Relaxed structures: amorphous SiO2/HfO2 with an oxide layer of 50% Ti and 50% Y

Each slab has the added oxide between SiO2 below and HfO2 above. Learned potentials melted, quenched and relaxed it. DFT then relaxed only its middle, for up to 12 steps.

A slab (Hf24O110Si24Ti4Y4), relaxed in r2SCAN:
166
Lattice="10.5 0 0 0 10.5 0 0 0 29" pbc="T T F"
O 3.533 9.895 5.201
O 1.272 0.677 5.29
O 3.287 2.171 5.257
O 9.991 2.781 5.644
O 3.229 7.18 5.551
Si 2.821 0.724 5.804
O 2.45 4.68 5.768
O 5.011 3.895 5.945
O 9.232 0.253 5.993
Si 0.002 1.269 6.051
O 7.404 2.807 6.1
Si 3.462 3.5 6.164
Si 3.416 8.642 6.232
Si 2.376 6.126 6.462
Si 8.826 3.444 6.572
O 0.836 6.633 6.624
O 8.62 5.064 6.671
Si 6.089 3.212 6.948
O 1.993 8.897 7.027
O 7.237 9.408 7.119
O 4.726 8.61 7.165
Si 8.752 9.887 7.293
O 3.221 0.674 7.41
O 6.768 6.92 7.364
O 9.786 8.64 7.465
O 0.48 1.343 7.611
Si 0.744 7.982 7.554
O 5.498 1.942 7.77
O 3.233 3.182 7.763
Si 7.53 5.58 7.787
Si 6.188 8.374 7.782
O 6.457 4.384 7.999
O 3.021 6.167 7.977
O 9.069 2.975 8.114
Si 3.953 1.817 8.312
O 8.807 0.345 8.612
Si 9.789 1.639 8.671
O 1.187 7.635 9.093
O 8.137 5.801 9.34
Si 2.511 6.727 9.417
O 6.138 8.454 9.405
O 3.477 1.432 9.764
O 10.411 2.048 10.065
O 3.766 7.484 10.127
O 2.054 5.555 10.412
Si 5.326 7.559 10.538
O 7.521 3.691 10.715
O 5.971 6.076 10.704
Si 7.438 5.319 10.765
O 7.266 1.071 10.997
Si 3.14 1.248 11.334
Si 0.266 2.502 11.578
Si 7.777 2.443 11.714
O 1.646 1.678 11.817
O 5.588 8.489 11.845
O 3.446 10.234 11.786
O 4.262 2.293 11.891
O 0.56 4.07 11.861
Si 1.43 5.432 11.896
Ti 6.77 10.017 11.855
O 9.298 2.244 12.28
O 7.999 5.646 12.278
O 0.562 6.751 12.315
O 8.028 9.64 12.92
O 6.757 2.686 12.983
O 2.662 5.346 12.975
O 5.601 0.369 13.068
Si 5.278 1.996 13.086
Ti 4.059 9.396 13.387
Si 8.121 5.509 13.935
Ti 0.148 7.543 13.945
O 4.121 7.469 13.871
Si 3.037 6.294 14.236
O 2.613 9.758 14.185
O 4.562 2.444 14.404
O 9.048 6.807 14.357
O 8.927 4.226 14.495
O 10.423 9.282 14.453
O 0.668 1.975 14.561
O 6.657 5.54 14.722
O 1.686 7.02 14.788
Y 8.495 10.145 15.016
O 5.002 9.636 15.178
O 3.778 5.453 15.448
Y 1.31 0.26 15.537
Hf 10.234 3.235 15.648
Y 5.398 3.787 15.715
Y 5.687 7.398 15.713
O 8.866 1.564 16.036
O 1.099 4.675 16.038
O 7.464 8.615 16.026
Si 4.83 0.334 16.283
O 3.371 1.074 16.334
O 6.054 1.388 16.429
Hf 2.473 5.177 17.254
O 1.149 2.468 17.376
O 9.841 9.714 17.375
O 6.688 3.649 17.547
O 4.247 7.101 17.519
O 3.872 3.53 17.559
O 6.792 6.637 17.593
O 9.26 3.547 17.651
O 1.689 7.018 17.686
O 4.673 9.925 17.683
Hf 7.831 1.817 17.764
O 9.367 6.713 17.83
O 1.9 10.314 17.814
Hf 8.176 8.465 17.939
Ti 2.648 1.656 18.097
O 7.441 10.379 18.143
Hf 8.05 5.142 18.234
Hf 2.892 8.563 18.217
O 1.307 4.861 18.954
Hf 0.16 3.164 19.198
Hf 5.241 3.443 19.201
Hf 0.298 6.762 19.234
Hf 5.419 6.769 19.233
Hf 0.197 10.227 19.162
Hf 5.793 10.314 19.331
O 9.289 1.526 19.42
O 6.473 1.785 19.392
O 6.654 8.438 19.418
O 3.968 1.65 19.512
O 1.382 1.526 19.595
O 6.611 5.068 19.629
O 1.392 8.552 19.593
O 4.067 5.16 19.659
O 9.377 8.576 19.704
O 9.384 5.026 19.767
O 4.123 8.524 19.752
O 5.2 3.315 21.336
O 5.201 6.816 21.332
O 5.199 10.318 21.336
O 10.453 3.309 21.353
O 10.452 6.812 21.353
O 10.451 10.308 21.35
O 2.675 3.315 21.534
O 7.926 3.318 21.541
O 2.672 6.814 21.53
O 7.929 6.819 21.542
O 2.672 10.312 21.531
O 7.925 10.321 21.543
Hf 3.792 1.564 21.817
Hf 9.043 1.567 21.837
Hf 3.791 5.067 21.817
Hf 9.043 5.067 21.837
Hf 3.791 8.564 21.815
Hf 9.043 8.57 21.835
Hf 1.212 3.311 22.932
Hf 6.453 3.318 22.924
Hf 1.211 6.812 22.932
Hf 6.453 6.819 22.921
Hf 1.21 10.31 22.93
Hf 6.451 10.32 22.925
O 2.362 1.561 23.349
O 5.162 1.571 23.293
O 10.42 1.561 23.305
O 2.358 5.066 23.349
O 5.16 5.072 23.291
O 10.415 5.06 23.31
O 2.36 8.559 23.349
O 5.16 8.569 23.289
O 10.416 8.568 23.309
O 7.603 1.571 23.359
O 7.6 5.069 23.354
O 7.6 8.571 23.355

A slab (Hf24O110Si24Ti4Y4), relaxed in r2SCAN:
166
Lattice="10.5 0 0 0 10.5 0 0 0 29" pbc="T T F"
O 6.418 1.572 5.273
O 6.151 4.342 5.299
O 4.098 6.416 5.274
O 1.29 6.825 5.318
O 8.534 3.008 5.446
O 9.166 7.465 5.418
O 7.341 9.453 5.58
O 0.769 2.7 5.845
Si 6.956 3.012 5.842
O 4.811 10.078 5.838
O 10.021 4.987 5.908
Si 5.498 5.743 5.906
O 6.619 6.899 5.85
Si 6.309 0.128 6.032
Si 10.364 6.546 6.048
Si 2.75 7.057 6.013
Si 7.791 7.989 6.133
O 2.774 8.665 6.244
O 2.642 0.963 6.303
Si 9.867 3.431 6.253
Si 3.431 10.082 6.667
Si 2.055 2.389 6.801
O 3.116 3.634 6.822
O 5.06 5.32 7.413
O 2.64 6.227 7.407
O 6.863 2.955 7.476
O 6.517 0.387 7.617
O 10.346 6.828 7.659
O 8.091 8.083 7.74
O 9.66 3.035 7.828
Si 3.524 4.917 7.766
O 3.594 10.123 8.273
O 1.585 2.335 8.359
Si 6.589 1.735 8.503
Si 9.029 7.041 8.58
O 8.13 5.674 8.754
Si 0.347 3.234 8.957
O 5.142 1.518 9.285
O 3.348 4.595 9.316
O 0.66 4.769 9.251
Si 4.484 0.034 9.576
O 7.682 1.883 9.669
O 9.668 7.712 9.925
O 5.633 9.4 9.915
O 5.861 4.496 9.977
Si 7.165 5.474 10.121
O 6.514 6.973 10.157
O 0.018 2.513 10.345
Y 1.238 6.479 10.321
O 8.936 10.332 10.394
Si 4.362 4.481 10.601
O 3.466 0.221 10.848
Si 7.922 0.97 10.992
Si 6.351 8.351 10.97
Si 9.331 8.915 11.079
O 3.923 5.902 11.316
O 2.674 8.12 11.338
O 7.927 4.957 11.426
O 4.032 3.253 11.531
O 6.56 0.651 11.748
O 7.843 8.529 11.659
O 0.245 9.032 11.822
Si 0.014 2.168 11.887
O 0.265 5.941 12.045
Ti 2.089 9.951 11.999
O 8.897 1.781 12.092
Si 3.871 7.315 12.117
O 5.27 8.112 12.149
O 1.103 1.071 12.273
Y 4.683 1.529 12.548
O 0.037 3.472 12.895
Y 8.045 3.659 13.151
Si 0.235 5.059 13.357
O 3.152 10.113 13.395
O 6.185 2.744 13.562
O 3.44 7.03 13.623
O 1.478 5.386 14.249
O 9.406 5.151 14.392
O 3.829 4.553 14.643
Si 2.954 5.897 14.661
O 8.369 2.209 15.001
O 4.324 1.476 15.112
O 8.31 9.234 15.056
O 5.351 8.625 15.203
Hf 6.442 2.135 15.46
Hf 3.898 9.886 15.511
O 7.652 6.57 15.723
Si 9.132 5.977 15.857
Ti 7.05 8.355 15.908
O 2.112 9.236 15.901
O 10.265 7.1 15.962
Y 9.003 0.44 16.083
Hf 3.642 3.315 16.14
O 2.845 6.634 16.076
O 5.847 3.815 16.192
O 6.607 0.259 16.333
O 1.705 3.586 16.31
Hf 1.386 7.64 16.893
O 9.356 5.016 17.227
O 4.016 4.694 17.634
O 10.03 9.631 17.623
O 4.446 9.801 17.563
O 2.133 1.328 17.692
O 7.207 2.201 17.712
O 7.413 8.655 17.742
O 4.715 2.048 17.83
O 10.049 1.959 17.811
Hf 0.594 3.848 17.878
Ti 5.953 0.534 18.091
Hf 5.967 3.977 18.242
O 1.444 5.904 18.285
O 6.811 5.766 18.43
Ti 0.93 0.227 18.497
O 1.756 8.839 18.526
Hf 8.727 9.122 19.137
O 7.401 0.289 19.291
Hf 3.276 1.968 19.339
Hf 8.57 2.076 19.292
O 2.027 3.581 19.31
Hf 3.138 5.408 19.264
Hf 8.51 5.452 19.295
Hf 3.523 9.169 19.323
O 4.089 7.256 19.634
O 7.4 3.694 19.711
O 9.872 3.849 19.69
O 9.41 7.28 19.674
O 4.74 0.343 19.8
O 9.922 0.325 19.826
O 4.577 3.781 19.845
O 2.134 0.321 19.923
O 3.397 2.04 21.441
O 8.647 2.04 21.444
O 3.397 5.542 21.441
O 8.647 5.541 21.443
O 3.398 9.04 21.441
O 8.647 9.038 21.443
O 0.674 2.037 21.643
O 5.926 2.039 21.639
O 0.675 5.537 21.641
O 5.926 5.538 21.638
O 0.675 9.037 21.64
O 5.925 9.039 21.637
Hf 4.814 0.29 21.925
Hf 10.064 0.285 21.928
Hf 4.814 3.79 21.924
Hf 10.063 3.786 21.929
Hf 4.813 7.289 21.923
Hf 10.063 7.286 21.928
Hf 2.15 2.037 23.028
Hf 7.399 2.038 23.029
Hf 2.151 5.536 23.028
Hf 7.4 5.538 23.028
Hf 2.152 9.035 23.027
Hf 7.399 9.038 23.027
O 3.447 0.288 23.397
O 8.696 0.287 23.401
O 3.446 3.789 23.396
O 8.695 3.79 23.402
O 3.447 7.289 23.399
O 6.255 7.289 23.45
O 8.696 7.289 23.403
O 1.005 0.285 23.453
O 6.254 0.289 23.45
O 1.005 3.787 23.456
O 6.255 3.79 23.452
O 1.007 7.287 23.453

A slab (Hf24O110Si24Ti4Y4), relaxed in r2SCAN:
166
Lattice="10.5 0 0 0 10.5 0 0 0 29" pbc="T T F"
O 5.259 4.156 5.225
O 2.559 4.74 5.155
O 4.433 6.752 5.169
O 10.474 4.151 5.492
Si 4.066 5.213 5.603
O 2.59 8.597 5.602
O 5.955 1.586 5.71
O 5.133 9.379 5.665
O 7.864 3.404 5.903
O 10.284 9.016 5.88
Si 4.122 8.143 6.008
Si 6.244 3.152 6.089
Si 1.242 4.993 6.107
O 0.971 6.608 6.138
O 7.634 10.082 6.166
Si 6.064 0.06 6.323
Si 1.165 8.214 6.309
Si 9.262 3.897 6.567
Si 8.955 9.348 6.806
O 3.843 5.244 7.202
O 9.126 5.378 7.209
O 8.441 7.936 7.379
O 5.896 3.523 7.635
O 4.256 7.725 7.606
O 1.379 4.453 7.659
O 5.434 0.229 7.823
O 9.848 2.943 7.782
O 1.408 8.662 7.843
O 6.817 6.023 7.983
O 9.446 10.3 8.02
Si 8.358 6.497 8.059
Si 3.867 6.323 8.396
Si 6.134 4.733 8.697
Si 0.545 3.571 8.756
O 2.581 6.724 9.278
Si 1.844 8.178 9.286
Si 5.843 0.145 9.383
O 4.856 5.477 9.388
O 1.711 2.778 9.502
Si 8.89 10.471 9.546
O 7.362 0.615 9.572
O 7.312 4.045 9.616
O 8.969 6.664 9.553
O 2.837 9.383 9.676
O 10.056 4.25 9.915
O 5.476 9.194 10.099
O 4.538 0.838 10.304
O 9.954 0.895 10.327
O 0.616 8.079 10.275
O 8.714 9.083 10.35
Si 9.576 7.734 10.624
Si 4.031 9.731 10.646
Si 8.576 4.161 10.679
Y 3.097 2.644 11.048
O 8.811 2.807 11.647
O 4.672 3.958 11.594
O 8.089 5.219 11.746
Si 9.928 1.641 11.768
O 3.4 9.431 12.078
O 0.951 2.143 12.191
O 9.63 7.331 12.168
O 9.451 0.592 12.926
Si 4.464 4.369 13.137
O 1.536 7.018 13.261
O 3.15 3.307 13.373
O 3.896 5.912 13.35
Si 10.432 6.79 13.5
Si 3.531 9.798 13.657
O 5.026 10.369 13.684
Y 7.941 4.86 13.827
O 10.095 5.276 13.876
O 2.445 0.401 14.106
Hf 1.667 2.22 14.126
O 5.722 4.232 14.149
Si 2.855 6.836 14.158
Si 9.111 0.907 14.499
O 3.378 8.406 14.53
O 7.558 1.328 14.648
O 9.964 7.802 14.688
O 10.155 2.167 14.806
Ti 5.884 0.555 15.113
O 7.519 6.649 15.076
O 4.964 1.993 15.481
Ti 8.345 8.089 15.515
O 6.926 9.352 15.533
O 9.579 10.208 15.486
O 1.691 3.442 15.707
O 2.619 6.308 15.665
O 8.243 3.868 15.884
Y 6.078 3.562 16.412
Hf 9.995 3.404 16.625
Ti 2.457 4.747 16.788
O 4.866 10.283 16.78
O 4.356 4.818 17.075
O 2.082 10.497 17.146
O 0.597 5.081 17.196
Y 3.188 8.494 17.182
Hf 0.11 10.042 17.237
O 8.451 8.473 17.415
O 10.248 1.55 17.468
O 0.93 8.121 17.619
Hf 6.689 9.627 17.562
O 7.626 0.783 17.775
O 5.225 2.234 18.108
Hf 3.532 1.154 18.177
O 2.359 2.964 18.176
O 5.221 7.811 18.184
O 2.609 6.164 18.315
O 9.228 6.349 18.415
O 8.932 3.428 18.487
Ti 0.736 6.474 18.584
Hf 4.671 5.805 18.878
O 6.423 4.61 19.027
O 3.792 9.854 19.14
O 9.773 10.005 19.088
Hf 9.02 1.465 19.202
Hf 8.843 8.138 19.489
O 6.991 9.247 19.612
Hf 8.705 5.006 19.719
O 0.374 4.799 19.78
Hf 5.5 2.986 19.906
O 3.874 4.326 19.976
Hf 1.848 3.468 20.051
Hf 5.1 8.799 20.12
O 3.735 1.784 20.2
O 0.339 2.023 20.238
O 0.134 7.346 20.178
O 7.277 1.983 20.275
O 7.534 6.722 20.282
O 4.042 7.119 20.319
O 2.026 0.112 21.887
O 5.524 0.113 21.887
O 9.027 0.113 21.888
O 2.024 5.363 21.886
O 5.526 5.364 21.886
O 9.027 5.363 21.885
O 2.026 2.638 22.08
O 5.526 2.639 22.082
O 9.023 2.639 22.079
O 2.025 7.89 22.078
O 5.525 7.89 22.081
O 9.025 7.889 22.079
Hf 0.274 1.524 22.369
Hf 3.775 1.523 22.37
Hf 7.274 1.524 22.371
Hf 0.274 6.774 22.368
Hf 3.774 6.775 22.368
Hf 7.274 6.775 22.369
Hf 2.026 4.109 23.469
Hf 5.526 4.11 23.469
Hf 9.025 4.11 23.469
Hf 2.025 9.359 23.47
Hf 5.526 9.36 23.471
Hf 9.026 9.36 23.471
O 0.276 0.154 23.845
O 3.775 0.153 23.846
O 7.275 0.152 23.845
O 0.274 5.404 23.842
O 3.774 5.404 23.842
O 7.277 5.403 23.842
O 0.274 2.963 23.892
O 3.775 2.963 23.895
O 7.274 2.962 23.898
O 0.275 8.212 23.894
O 3.774 8.212 23.894
O 7.276 8.211 23.896

A slab (Hf24O110Si24Ti4Y4), relaxed in r2SCAN:
166
Lattice="10.5 0 0 0 10.5 0 0 0 29" pbc="T T F"
O 8.712 0.802 5.214
O 0.924 1.578 5.329
O 3.571 0.845 5.381
O 3.072 6.178 5.37
O 9.361 3.34 5.456
O 2.744 3.464 5.47
O 6.132 10.405 5.612
O 8.337 8.736 5.656
Si 9.87 1.815 5.794
O 0.664 5.128 5.777
O 4.128 8.732 5.84
Si 2.43 1.911 5.898
O 8.807 6.131 5.866
Si 2.249 4.91 6.019
Si 7.721 10.218 5.958
Si 4.583 10.281 6.139
Si 9.651 4.77 6.2
Si 3.612 7.319 6.426
Si 8.448 7.494 6.696
O 4.711 6.505 7.305
O 9.931 1.533 7.398
O 7.008 7.413 7.39
O 2.352 7.602 7.436
O 2.51 1.845 7.525
O 2.392 4.998 7.643
O 7.852 10.403 7.57
O 4.439 0.126 7.742
O 9.295 4.494 7.773
O 9.434 7.773 7.974
O 7.606 2.42 8.066
O 6.715 4.896 8.154
Si 6.062 6.389 8.165
Si 8.604 1.15 8.251
Si 3.667 1.329 8.544
Si 7.96 3.932 8.525
Si 2.115 6.365 8.475
O 4.771 2.489 8.92
O 0.693 6.553 9.248
Si 9.991 7.621 9.457
O 3.006 0.422 9.675
O 3.117 6.492 9.736
O 6.128 6.824 9.732
O 9.047 0.8 9.771
O 8.334 3.879 10.081
O 10.455 9.074 10.054
O 8.795 6.974 10.357
Si 4.677 2.97 10.551
Si 10.115 0.036 10.731
O 4.29 4.523 10.771
Si 7.295 6.733 10.876
O 0.91 1.013 10.998
Si 3.328 5.744 11.135
Si 2.545 0.817 11.163
O 6.153 2.861 11.199
O 3.493 2.169 11.361
Si 7.501 3.76 11.472
O 7.094 5.348 11.718
O 1.975 5.313 11.923
O 6.894 7.886 11.97
O 4.013 6.888 12.119
O 2.825 10.19 12.23
O 9.471 10.32 12.218
O 8.371 3.121 12.631
O 0.284 8.105 12.872
Ti 5.514 7.473 13.03
Y 2.366 8.388 13.206
Si 9.993 9.363 13.446
Si 1.419 5.085 13.467
O 10.321 5.131 13.688
O 4.77 8.86 13.884
Y 9.887 3.006 14.047
O 1.783 3.557 13.975
O 2.234 6.263 14.292
O 5.947 6.258 14.327
O 0.655 10.185 14.322
O 8.758 9.105 14.48
O 3.426 0.624 15.491
O 2.615 8.643 15.535
Ti 4.539 9.593 15.621
O 8.558 1.457 15.706
O 8.716 4.026 15.683
Y 8.794 6.321 15.793
Ti 1.74 10.44 15.824
Si 5.41 6.136 15.857
O 0.168 7.471 15.886
O 6.141 10.373 15.851
Y 2.656 3.233 15.98
Ti 1.741 6.87 16.066
O 0.977 1.621 16.165
O 4.348 4.949 16.22
Hf 8.124 9.894 16.199
O 1.244 4.889 16.33
O 4.994 7.682 16.303
Si 8.352 2.768 16.608
O 6.699 5.647 16.746
O 7.67 8.043 16.786
O 6.895 2.779 17.393
O 1.778 10.184 17.71
O 4.502 9.87 17.845
O 9.528 10.27 17.768
O 4.347 2.775 17.91
O 9.442 2.777 17.885
O 9.554 5.989 17.866
O 1.996 6.601 17.95
O 1.641 3.048 18.165
Hf 5.629 4.506 18.162
Hf 5.875 8.215 18.173
O 7.022 10.04 18.236
Hf 5.747 1.134 18.338
Hf 0.563 1.224 18.267
Hf 0.79 4.944 18.295
O 4.902 6.385 18.512
O 7.36 4.705 19.338
O 7.337 7.913 19.533
Hf 8.623 9.796 19.546
Hf 3.105 9.902 19.517
Hf 3.141 2.942 19.634
Hf 8.663 6.437 19.582
Hf 3.207 6.667 19.628
O 7.165 1.495 19.718
Hf 8.429 2.996 19.671
O 2.008 1.154 19.782
O 2.209 4.84 19.805
O 2.129 8.29 19.921
O 4.567 1.124 19.965
O 9.805 1.147 19.994
O 4.735 4.318 20.004
O 9.927 4.629 20.034
O 9.781 8.181 20.016
O 4.671 8.373 19.974
O 3.499 2.909 21.683
O 8.754 2.927 21.683
O 3.505 6.398 21.689
O 8.757 6.427 21.682
O 3.498 9.921 21.692
O 8.751 9.916 21.691
O 0.776 2.92 21.885
O 6.028 2.918 21.871
O 0.783 6.421 21.882
O 6.029 6.414 21.872
O 0.777 9.918 21.897
O 6.023 9.919 21.887
Hf 4.907 1.17 22.173
Hf 10.164 1.17 22.175
Hf 4.908 4.665 22.167
Hf 10.164 4.673 22.169
Hf 4.915 8.164 22.171
Hf 10.164 8.168 22.18
Hf 2.248 2.916 23.272
Hf 7.492 2.922 23.263
Hf 2.247 6.412 23.274
Hf 7.497 6.418 23.264
Hf 2.248 9.916 23.281
Hf 7.495 9.92 23.271
O 3.538 1.169 23.649
O 8.784 1.176 23.637
O 3.537 4.656 23.643
O 8.784 4.677 23.634
O 3.539 8.16 23.637
O 8.787 8.169 23.647
O 1.097 1.171 23.706
O 6.345 1.175 23.696
O 1.094 4.67 23.701
O 6.343 4.669 23.693
O 1.099 8.162 23.711
O 6.348 8.166 23.695

A slab (Hf24O110Si24Ti4Y4), relaxed in r2SCAN:
166
Lattice="10.5 0 0 0 10.5 0 0 0 29" pbc="T T F"
O 4.519 5.859 5.149
O 6.736 7.377 5.288
O 4.384 8.617 5.25
O 4.951 3.143 5.483
O 8.844 5.83 5.626
O 5.227 0.574 5.685
Si 5.155 7.275 5.671
O 8.979 3.137 5.825
O 2.621 10.382 5.937
O 0.638 4.596 6.082
Si 4.517 4.554 6.14
Si 8.043 7.101 6.222
Si 4.161 9.939 6.157
O 8.569 0.456 6.331
Si 9.541 4.578 6.341
O 9.036 8.365 6.284
O 1.422 2.11 6.392
Si 5.426 1.963 6.5
Si 8.461 1.982 6.847
O 3.075 4.313 6.833
Si 1.624 3.633 6.947
Si 1.598 0.597 6.973
O 6.899 2.22 7.066
Si 9.264 9.726 7.121
O 5.689 4.797 7.246
O 0.322 10.137 7.166
O 5.017 7.252 7.298
O 7.51 6.721 7.72
O 4.37 9.854 7.796
O 4.508 1.939 7.854
O 9.303 4.631 7.975
Si 6.006 6.187 8.019
O 9.339 2.092 8.228
O 2.257 0.732 8.451
O 1.1 3.578 8.5
Si 3.866 0.668 8.638
O 8.564 9.489 8.588
Si 10.008 3.449 8.86
O 10.325 7.208 9.137
O 2.716 7.495 9.444
O 5.309 6.24 9.513
Si 9.529 8.595 9.648
Si 1.186 7.618 10.038
O 4.37 0.676 10.155
Si 4.198 7.261 10.183
O 0.507 9.136 10.235
O 4.958 8.664 10.333
O 9.659 3.46 10.413
O 8.503 8.351 10.87
Si 5.121 10.077 11.068
O 6.713 10.333 11.202
O 1.239 6.743 11.415
O 3.838 6.822 11.702
Si 7.901 9.459 11.864
Si 9.295 3.731 11.958
O 8.445 5.031 12.237
O 9.066 0.022 12.258
Si 2.453 6.396 12.449
O 4.487 10.13 12.542
O 8.332 2.535 12.707
O 2.69 4.817 12.748
O 0.189 3.568 12.794
O 3.92 2.197 13.131
O 7.378 8.76 13.206
Si 8.811 1.128 13.388
Si 3.84 0.653 13.612
O 2.132 7.16 13.85
Ti 3.538 3.803 13.986
Y 7.31 4.893 14.031
O 2.44 0.144 14.147
O 10.124 1.458 14.317
O 6.139 6.819 14.338
O 5.229 4.239 14.533
O 7.881 0.563 14.604
Ti 0.384 3.233 14.563
Si 7.278 7.937 14.572
O 8.615 7.085 14.901
O 4.799 0.609 15.006
O 2.14 2.905 14.96
O 9.614 4.538 15.03
O 2.998 5.305 15.421
Si 2.18 6.728 15.434
O 6.919 8.872 15.884
Ti 6.196 0.195 15.995
Y 1.827 0.807 16.026
Y 5.027 6.011 16.053
O 0.656 6.684 16.07
Ti 9.326 5.924 16.2
O 3.3 7.664 16.246
Hf 9.138 0.992 16.326
O 7.347 5.152 16.269
O 0.041 10.028 16.349
O 0.104 2.444 16.423
O 7.118 1.618 16.592
O 5.498 10.008 17.686
O 9.395 4.841 17.808
O 2.132 9.93 17.796
Y 7.054 3.512 17.868
O 5.049 4.76 17.903
O 8.93 7.439 17.866
O 8.592 10.085 17.851
O 5.459 7.382 17.987
Hf 0.192 8.764 18
O 2.035 2.04 18.104
O 5.136 2.196 18.138
O 1.912 4.588 18.135
O 8.991 2.139 18.179
Hf 3.607 8.527 18.23
O 1.807 7.528 18.339
Hf 7.147 8.638 18.28
Hf 0.258 3.342 18.423
Hf 3.593 3.449 18.602
O 0.138 10.097 19.488
Hf 1.967 0.655 19.601
Hf 5.405 0.804 19.566
Hf 8.763 0.765 19.638
O 7.191 4.933 19.55
Hf 1.821 5.988 19.646
Hf 5.424 5.988 19.59
Hf 8.97 6.031 19.555
O 3.742 10.052 19.689
O 7.052 10.021 19.78
O 0.121 4.8 19.945
O 7.125 2.051 20.037
O 3.665 4.849 20.025
O 0.035 7.371 20.023
O 3.727 7.369 19.957
O 7.19 7.409 19.964
O 0.23 2.072 20.06
O 3.596 2.078 20.139
O 1.904 0.954 21.723
O 5.396 0.951 21.724
O 8.891 0.951 21.725
O 1.9 6.21 21.698
O 5.394 6.205 21.702
O 8.892 6.206 21.699
O 1.9 3.48 21.908
O 5.396 3.478 21.918
O 8.896 3.477 21.913
O 1.903 8.737 21.896
O 5.405 8.735 21.899
O 8.9 8.735 21.897
Hf 0.149 2.365 22.206
Hf 3.647 2.362 22.21
Hf 7.145 2.364 22.211
Hf 0.151 7.62 22.176
Hf 3.652 7.617 22.178
Hf 7.151 7.616 22.18
Hf 1.899 4.958 23.287
Hf 5.396 4.958 23.294
Hf 8.898 4.958 23.289
Hf 1.903 10.196 23.3
Hf 5.403 10.196 23.303
Hf 8.901 10.195 23.302
O 0.147 6.25 23.648
O 0.15 0.991 23.675
O 3.65 0.99 23.684
O 7.145 0.992 23.686
O 0.15 3.81 23.723
O 3.644 3.808 23.73
O 7.148 3.81 23.729
O 3.645 6.25 23.655
O 7.145 6.25 23.657
O 0.152 9.047 23.714
O 3.654 9.046 23.714
O 7.155 9.047 23.72
